Relaxed crystal structures

CsBiMgSe3 (Cmcm), relaxed in r2SCAN+rVV10:
{"group": "Cmcm", "cell": {"a": 4.287, "b": 15.871, "c": 11.268}, "sites": [["Cs", "4c", 0, 0.2607, 0.25], ["Bi", "4a", 0, 0, 0], ["Mg", "4c", 0, 0.5395, 0.25], ["Se", "4c", 0, 0.9443, 0.25], ["Se", "8f", 0, 0.3776, 0.5563]]}

CsBiCdSeS2 (Cmcm), relaxed in r2SCAN+rVV10:
{"group": "Cmcm", "cell": {"a": 4.23, "b": 15.619, "c": 11.103}, "sites": [["Cs", "4c", 0, 0.251, 0.25], ["Bi", "4a", 0, 0, 0], ["Cd", "4c", 0, 0.5407, 0.25], ["Se", "4c", 0, 0.9341, 0.25], ["S", "8f", 0, 0.3818, 0.5524]]}

CsAgHfS3 (Cmcm), relaxed in r2SCAN+rVV10:
{"group": "Cmcm", "cell": {"a": 3.818, "b": 15.396, "c": 10.093}, "sites": [["Cs", "4c", 0, 0.2579, 0.25], ["Hf", "4a", 0, 0, 0], ["Ag", "4c", 0, 0.5516, 0.25], ["S", "4c", 0, 0.9456, 0.25], ["S", "8f", 0, 0.3871, 0.528]]}

CsLiHfS3 (Cmcm), relaxed in r2SCAN:
{"group": "Cmcm", "cell": {"a": 3.81, "b": 15.283, "c": 10.011}, "sites": [["Cs", "4c", 0, 0.2627, 0.25], ["Hf", "4a", 0, 0, 0], ["Li", "4c", 0, 0.542, 0.25], ["S", "4c", 0, 0.9556, 0.25], ["S", "8f", 0, 0.39, 0.5422]]}
